Relaxed structures from a DFT study of H2S adsorbed on α-quartz SiO2(0001) with 9.7 F per nm²

They can include metastable forms and reference structures, such as a clean host or a free molecule. Learned potentials proposed many of the starting structures, and made any amorphous part.

A slab (F14H16O70SSi35), relaxed in r2SCAN+rVV10 with the first 56 atoms held:
136
Lattice="12.8783 0 0 -6.4392 11.153 0 0 0 27" pbc="T T F"
O 4.898 0.035 5
H 0.004 0.703 5.009
O 0.299 1.628 5
H 8.283 2.296 5.009
O 8.578 3.221 5
H 3.683 3.89 5.009
O 3.978 4.815 5
H -0.916 5.483 5.009
O -0.621 6.408 5
H 7.363 7.076 5.009
O 7.658 8.001 5
H 2.764 8.669 5.009
O 3.058 9.595 5
H -1.836 10.263 5.009
H 6.634 0.006 5.192
H 2.035 1.599 5.192
H 10.314 3.192 5.192
H 5.714 4.786 5.192
H 1.115 6.379 5.192
H -3.485 7.972 5.192
H 4.794 9.565 5.192
O 7.541 0.274 5.441
O 2.942 1.867 5.441
O -1.658 3.46 5.441
O 6.621 5.053 5.441
O 2.022 6.647 5.441
O -2.578 8.24 5.441
O 5.701 9.833 5.441
Si 4.106 0.968 6.098
Si -0.493 2.562 6.098
Si 7.786 4.155 6.098
Si 3.187 5.748 6.098
Si -1.413 7.341 6.098
Si 6.866 8.935 6.098
Si 2.267 10.528 6.098
O 9.677 0.513 6.697
O 5.077 2.107 6.697
O 0.478 3.7 6.697
O 8.757 5.293 6.697
O 4.157 6.887 6.697
O -0.442 8.48 6.697
O -5.042 10.073 6.697
O -0.869 1.538 7.291
O 7.41 3.131 7.291
O 2.81 4.724 7.291
O -1.789 6.317 7.291
O 6.49 7.911 7.291
O 1.891 9.504 7.291
O -2.709 11.097 7.291
Si 10.744 0.739 7.89
Si 6.144 2.333 7.89
Si 1.545 3.926 7.89
Si -3.054 5.519 7.89
Si 5.224 7.113 7.89
Si 0.625 8.706 7.89
Si -3.974 10.299 7.89
O 6.64 0.922 8.494
O 2.043 2.514 8.488
O 10.317 4.107 8.492
O 5.72 5.701 8.487
O 1.121 7.294 8.49
O -3.477 8.888 8.49
O 4.798 10.48 8.489
O 10.045 1.575 9.087
O 5.447 3.171 9.085
O 0.848 4.762 9.087
O 9.126 6.356 9.085
O 4.524 7.948 9.086
O -0.069 9.542 9.088
O -4.676 11.134 9.084
Si 1.714 1.477 9.684
Si 9.991 3.07 9.689
Si 5.397 4.666 9.686
Si 0.796 6.257 9.687
Si -3.803 7.851 9.686
Si 4.473 9.444 9.687
Si -0.127 11.037 9.689
O 4.842 0.138 10.295
O 0.248 1.745 10.295
O 8.527 3.332 10.31
O 3.932 4.931 10.303
O -0.67 6.522 10.304
O 7.609 8.116 10.3
O 3.009 9.712 10.308
O 7.398 0.076 10.873
O 2.801 1.664 10.864
O -1.796 3.262 10.866
O 6.489 4.868 10.86
O 1.885 6.45 10.866
O -2.716 8.041 10.867
O 5.565 9.638 10.862
Si 4.112 0.961 11.483
Si -0.486 2.559 11.484
Si 7.787 4.152 11.493
Si 3.193 5.746 11.489
Si -1.409 7.335 11.491
Si 6.873 8.933 11.485
Si 2.269 10.527 11.493
O 9.684 0.504 12.109
O 5.094 2.091 12.074
O 0.489 3.69 12.096
O 8.77 5.276 12.107
O 4.167 6.879 12.1
O -0.435 8.47 12.1
O -5.03 10.066 12.093
O -0.861 1.541 12.679
O 7.385 3.149 12.686
O 2.812 4.734 12.686
O -1.788 6.325 12.688
O 6.492 7.924 12.684
O 1.887 9.518 12.693
O -2.706 11.107 12.686
Si 10.828 0.63 13.234
Si 1.611 3.835 13.242
Si -2.981 5.416 13.248
Si 5.291 7.028 13.244
Si 0.686 8.617 13.246
Si -3.909 10.211 13.24
Si 6.173 2.278 13.26
F 2.179 2.422 13.637
F 10.485 4.006 13.626
F 5.862 5.619 13.646
F 1.257 7.206 13.644
F -3.344 8.797 13.639
F 4.96 10.364 13.601
F 6.724 0.876 13.716
F 5.446 2.937 14.477
F 0.986 4.46 14.53
F 9.282 6.041 14.541
F 4.665 7.656 14.53
F 0.061 9.245 14.534
F -4.537 10.836 14.527
F 10.231 1.225 14.551
S 8.345 3.125 16.124
H 8.228 1.808 16.351
H 7.209 3.395 16.784

A slab (F14H16O70SSi35), relaxed in r2SCAN+rVV10 with the first 56 atoms held:
136
Lattice="12.8783 0 0 -6.4392 11.153 0 0 0 27" pbc="T T F"
O 4.898 0.035 5
H 0.004 0.703 5.009
O 0.299 1.628 5
H 8.283 2.296 5.009
O 8.578 3.221 5
H 3.683 3.89 5.009
O 3.978 4.815 5
H -0.916 5.483 5.009
O -0.621 6.408 5
H 7.363 7.076 5.009
O 7.658 8.001 5
H 2.764 8.669 5.009
O 3.058 9.595 5
H -1.836 10.263 5.009
H 6.634 0.006 5.192
H 2.035 1.599 5.192
H 10.314 3.192 5.192
H 5.714 4.786 5.192
H 1.115 6.379 5.192
H -3.485 7.972 5.192
H 4.794 9.565 5.192
O 7.541 0.274 5.441
O 2.942 1.867 5.441
O -1.658 3.46 5.441
O 6.621 5.053 5.441
O 2.022 6.647 5.441
O -2.578 8.24 5.441
O 5.701 9.833 5.441
Si 4.106 0.968 6.098
Si -0.493 2.562 6.098
Si 7.786 4.155 6.098
Si 3.187 5.748 6.098
Si -1.413 7.341 6.098
Si 6.866 8.935 6.098
Si 2.267 10.528 6.098
O 9.677 0.513 6.697
O 5.077 2.107 6.697
O 0.478 3.7 6.697
O 8.757 5.293 6.697
O 4.157 6.887 6.697
O -0.442 8.48 6.697
O -5.042 10.073 6.697
O -0.869 1.538 7.291
O 7.41 3.131 7.291
O 2.81 4.724 7.291
O -1.789 6.317 7.291
O 6.49 7.911 7.291
O 1.891 9.504 7.291
O -2.709 11.097 7.291
Si 10.744 0.739 7.89
Si 6.144 2.333 7.89
Si 1.545 3.926 7.89
Si -3.054 5.519 7.89
Si 5.224 7.113 7.89
Si 0.625 8.706 7.89
Si -3.974 10.299 7.89
O 6.636 0.921 8.493
O 2.04 2.514 8.488
O 10.32 4.107 8.489
O 5.722 5.701 8.489
O 1.118 7.293 8.489
O -3.478 8.888 8.492
O 4.804 10.48 8.486
O 10.047 1.574 9.087
O 5.446 3.169 9.085
O 0.845 4.762 9.086
O 9.13 6.354 9.087
O 4.522 7.947 9.084
O -0.073 9.541 9.087
O -4.671 11.136 9.085
Si 1.717 1.478 9.686
Si 9.996 3.07 9.687
Si 5.395 4.665 9.684
Si 0.793 6.258 9.686
Si -3.806 7.85 9.688
Si 4.474 9.443 9.682
Si -0.129 11.036 9.689
O 4.845 0.144 10.308
O 0.251 1.742 10.303
O 8.53 3.335 10.302
O 3.929 4.93 10.298
O -0.669 6.526 10.309
O 7.601 8.105 10.293
O 3.006 9.714 10.289
O 7.4 0.076 10.867
O 2.808 1.681 10.861
O -1.793 3.264 10.865
O 6.483 4.856 10.864
O 1.886 6.453 10.86
O -2.72 8.043 10.871
O 5.559 9.632 10.863
Si 4.104 0.962 11.492
Si -0.486 2.558 11.488
Si 7.791 4.153 11.486
Si 3.194 5.749 11.483
Si -1.411 7.341 11.494
Si 6.873 8.93 11.48
Si 2.273 10.525 11.48
O 9.687 0.504 12.091
O 5.089 2.086 12.105
O 0.491 3.689 12.098
O 8.765 5.285 12.096
O 4.17 6.882 12.089
O -0.436 8.473 12.111
O -5.024 10.062 12.068
O -0.87 1.548 12.686
O 7.409 3.142 12.685
O 2.814 4.74 12.682
O -1.793 6.332 12.693
O 6.493 7.923 12.683
O 1.901 9.506 12.674
O -2.734 11.113 12.686
Si 10.808 0.647 13.239
Si 6.218 2.233 13.241
Si 1.613 3.843 13.242
Si -2.995 5.431 13.245
Si 5.291 7.027 13.237
Si 0.71 8.597 13.235
Si -3.945 10.24 13.258
F 6.808 0.826 13.634
F 2.19 2.437 13.649
F 10.453 4.018 13.639
F 5.854 5.612 13.634
F 1.28 7.178 13.601
F 4.934 10.387 13.634
F -3.403 8.832 13.7
F 10.177 1.271 14.525
F 5.604 2.849 14.542
F 0.985 4.472 14.528
F 9.254 6.053 14.532
F 4.661 7.651 14.524
F -4.675 10.901 14.472
F 0.124 9.202 14.552
H 5.736 0.196 16.017
S -1.982 10.977 16.173
H 4.047 1.092 16.337

A slab (F14H16O70SSi35), relaxed in r2SCAN+rVV10 with the first 56 atoms held:
136
Lattice="12.8783 0 0 -6.4392 11.153 0 0 0 27" pbc="T T F"
O 4.898 0.035 5
H 0.004 0.703 5.009
O 0.299 1.628 5
H 8.283 2.296 5.009
O 8.578 3.221 5
H 3.683 3.89 5.009
O 3.978 4.815 5
H -0.916 5.483 5.009
O -0.621 6.408 5
H 7.363 7.076 5.009
O 7.658 8.001 5
H 2.764 8.669 5.009
O 3.058 9.595 5
H -1.836 10.263 5.009
H 6.634 0.006 5.192
H 2.035 1.599 5.192
H 10.314 3.192 5.192
H 5.714 4.786 5.192
H 1.115 6.379 5.192
H -3.485 7.972 5.192
H 4.794 9.565 5.192
O 7.541 0.274 5.441
O 2.942 1.867 5.441
O -1.658 3.46 5.441
O 6.621 5.053 5.441
O 2.022 6.647 5.441
O -2.578 8.24 5.441
O 5.701 9.833 5.441
Si 4.106 0.968 6.098
Si -0.493 2.562 6.098
Si 7.786 4.155 6.098
Si 3.187 5.748 6.098
Si -1.413 7.341 6.098
Si 6.866 8.935 6.098
Si 2.267 10.528 6.098
O 9.677 0.513 6.697
O 5.077 2.107 6.697
O 0.478 3.7 6.697
O 8.757 5.293 6.697
O 4.157 6.887 6.697
O -0.442 8.48 6.697
O -5.042 10.073 6.697
O -0.869 1.538 7.291
O 7.41 3.131 7.291
O 2.81 4.724 7.291
O -1.789 6.317 7.291
O 6.49 7.911 7.291
O 1.891 9.504 7.291
O -2.709 11.097 7.291
Si 10.744 0.739 7.89
Si 6.144 2.333 7.89
Si 1.545 3.926 7.89
Si -3.054 5.519 7.89
Si 5.224 7.113 7.89
Si 0.625 8.706 7.89
Si -3.974 10.299 7.89
O 6.639 0.922 8.489
O 2.041 2.514 8.49
O 10.322 4.108 8.489
O 5.717 5.7 8.489
O 1.121 7.295 8.493
O -3.476 8.887 8.487
O 4.797 10.48 8.493
O 10.046 1.575 9.085
O 5.444 3.169 9.086
O 0.851 4.761 9.087
O 9.122 6.354 9.083
O 4.526 7.948 9.087
O -0.072 9.544 9.085
O -4.671 11.134 9.087
Si 1.717 1.477 9.687
Si 9.994 3.071 9.685
Si 5.392 4.665 9.687
Si 0.794 6.257 9.689
Si -3.805 7.849 9.682
Si 4.471 9.443 9.69
Si -0.123 11.039 9.687
O 4.851 0.149 10.305
O 0.251 1.742 10.303
O 8.528 3.336 10.3
O 3.93 4.933 10.311
O -0.678 6.512 10.294
O 7.605 8.119 10.29
O 3.006 9.705 10.31
O 7.408 0.087 10.862
O 2.806 1.67 10.866
O -1.796 3.262 10.865
O 6.486 4.859 10.861
O 1.879 6.449 10.872
O -2.721 8.037 10.864
O 5.561 9.635 10.868
Si 4.113 0.965 11.49
Si -0.488 2.559 11.488
Si 7.793 4.155 11.485
Si 3.188 5.748 11.496
Si -1.407 7.336 11.482
Si 6.873 8.93 11.482
Si 2.265 10.521 11.495
O 9.688 0.492 12.109
O 5.089 2.096 12.101
O 0.485 3.692 12.098
O 8.769 5.287 12.092
O 4.162 6.879 12.114
O -0.427 8.468 12.07
O -5.031 10.061 12.092
O -0.869 1.548 12.686
O 7.412 3.145 12.684
O 2.805 4.738 12.694
O -1.786 6.329 12.684
O 6.5 7.911 12.675
O 1.864 9.518 12.687
O -2.71 11.108 12.688
Si 10.818 0.639 13.244
Si 6.212 2.249 13.245
Si 1.604 3.838 13.247
Si -2.988 5.432 13.24
Si 5.309 7.005 13.237
Si -3.91 10.206 13.24
Si 0.652 8.645 13.259
F 2.173 2.425 13.641
F 10.453 4.018 13.637
F 5.878 5.585 13.606
F -3.343 8.793 13.636
F 4.971 10.386 13.637
F 6.788 0.843 13.651
F 1.194 7.237 13.7
F 10.206 1.256 14.545
F 5.586 2.878 14.53
F 0.974 4.46 14.534
F 9.26 6.057 14.526
F -0.077 9.306 14.474
F -4.542 10.829 14.527
F 4.723 7.613 14.553
H 3.888 9.752 16.012
S 2.609 9.383 16.166
H 2.201 10.65 16.333

A slab (F14H16O70SSi35), relaxed in r2SCAN+rVV10 with the first 56 atoms held:
136
Lattice="12.8783 0 0 -6.4392 11.153 0 0 0 27" pbc="T T F"
O 4.898 0.035 5
H 0.004 0.703 5.009
O 0.299 1.628 5
H 8.283 2.296 5.009
O 8.578 3.221 5
H 3.683 3.89 5.009
O 3.978 4.815 5
H -0.916 5.483 5.009
O -0.621 6.408 5
H 7.363 7.076 5.009
O 7.658 8.001 5
H 2.764 8.669 5.009
O 3.058 9.595 5
H -1.836 10.263 5.009
H 6.634 0.006 5.192
H 2.035 1.599 5.192
H 10.314 3.192 5.192
H 5.714 4.786 5.192
H 1.115 6.379 5.192
H -3.485 7.972 5.192
H 4.794 9.565 5.192
O 7.541 0.274 5.441
O 2.942 1.867 5.441
O -1.658 3.46 5.441
O 6.621 5.053 5.441
O 2.022 6.647 5.441
O -2.578 8.24 5.441
O 5.701 9.833 5.441
Si 4.106 0.968 6.098
Si -0.493 2.562 6.098
Si 7.786 4.155 6.098
Si 3.187 5.748 6.098
Si -1.413 7.341 6.098
Si 6.866 8.935 6.098
Si 2.267 10.528 6.098
O 9.677 0.513 6.697
O 5.077 2.107 6.697
O 0.478 3.7 6.697
O 8.757 5.293 6.697
O 4.157 6.887 6.697
O -0.442 8.48 6.697
O -5.042 10.073 6.697
O -0.869 1.538 7.291
O 7.41 3.131 7.291
O 2.81 4.724 7.291
O -1.789 6.317 7.291
O 6.49 7.911 7.291
O 1.891 9.504 7.291
O -2.709 11.097 7.291
Si 10.744 0.739 7.89
Si 6.144 2.333 7.89
Si 1.545 3.926 7.89
Si -3.054 5.519 7.89
Si 5.224 7.113 7.89
Si 0.625 8.706 7.89
Si -3.974 10.299 7.89
O 6.638 0.921 8.492
O 2.04 2.514 8.487
O 10.322 4.107 8.488
O 5.721 5.702 8.49
O 1.118 7.294 8.49
O -3.479 8.888 8.493
O 4.803 10.48 8.489
O 10.046 1.575 9.086
O 5.446 3.169 9.086
O 0.844 4.762 9.085
O 9.13 6.354 9.088
O 4.522 7.947 9.084
O -0.073 9.543 9.086
O -4.67 11.137 9.086
Si 1.718 1.479 9.686
Si 9.995 3.071 9.685
Si 5.393 4.664 9.685
Si 0.792 6.257 9.687
Si -3.807 7.849 9.688
Si 4.472 9.443 9.683
Si -0.127 11.038 9.689
O 4.849 0.15 10.309
O 0.252 1.744 10.303
O 8.528 3.338 10.297
O 3.927 4.929 10.299
O -0.672 6.526 10.307
O 7.599 8.103 10.292
O 3.005 9.71 10.293
O 7.402 0.077 10.867
O 2.81 1.682 10.86
O -1.796 3.263 10.865
O 6.481 4.855 10.866
O 1.883 6.45 10.863
O -2.723 8.042 10.872
O 5.558 9.629 10.865
Si 4.107 0.966 11.494
Si -0.487 2.559 11.488
Si 7.79 4.15 11.485
Si 3.191 5.745 11.486
Si -1.412 7.34 11.492
Si 6.869 8.924 11.481
Si 2.273 10.524 11.483
O 9.689 0.5 12.094
O 5.088 2.089 12.114
O 0.485 3.694 12.098
O 8.764 5.284 12.095
O 4.166 6.878 12.093
O -0.438 8.471 12.108
O -5.026 10.052 12.073
O -0.869 1.548 12.685
O 7.414 3.135 12.68
O 2.812 4.734 12.683
O -1.794 6.331 12.691
O 6.492 7.915 12.683
O 1.896 9.507 12.678
O -2.734 11.11 12.681
Si 10.811 0.646 13.24
Si 6.22 2.233 13.248
Si 1.61 3.837 13.243
Si -2.996 5.431 13.244
Si 5.288 7.021 13.24
Si 0.705 8.598 13.235
Si -3.944 10.238 13.255
F 6.807 0.824 13.636
F 2.178 2.425 13.637
F 10.45 4.019 13.642
F 5.851 5.606 13.637
F 1.274 7.179 13.605
F 4.939 10.387 13.635
F -3.385 8.84 13.71
F 10.181 1.27 14.527
F 5.622 2.859 14.548
F 0.986 4.465 14.53
F 9.255 6.058 14.53
F 4.662 7.648 14.526
F 0.109 9.201 14.549
F -4.664 10.887 14.481
H 5.753 0.005 16.097
S 4.436 0.235 16.208
H -2.249 10.09 16.448
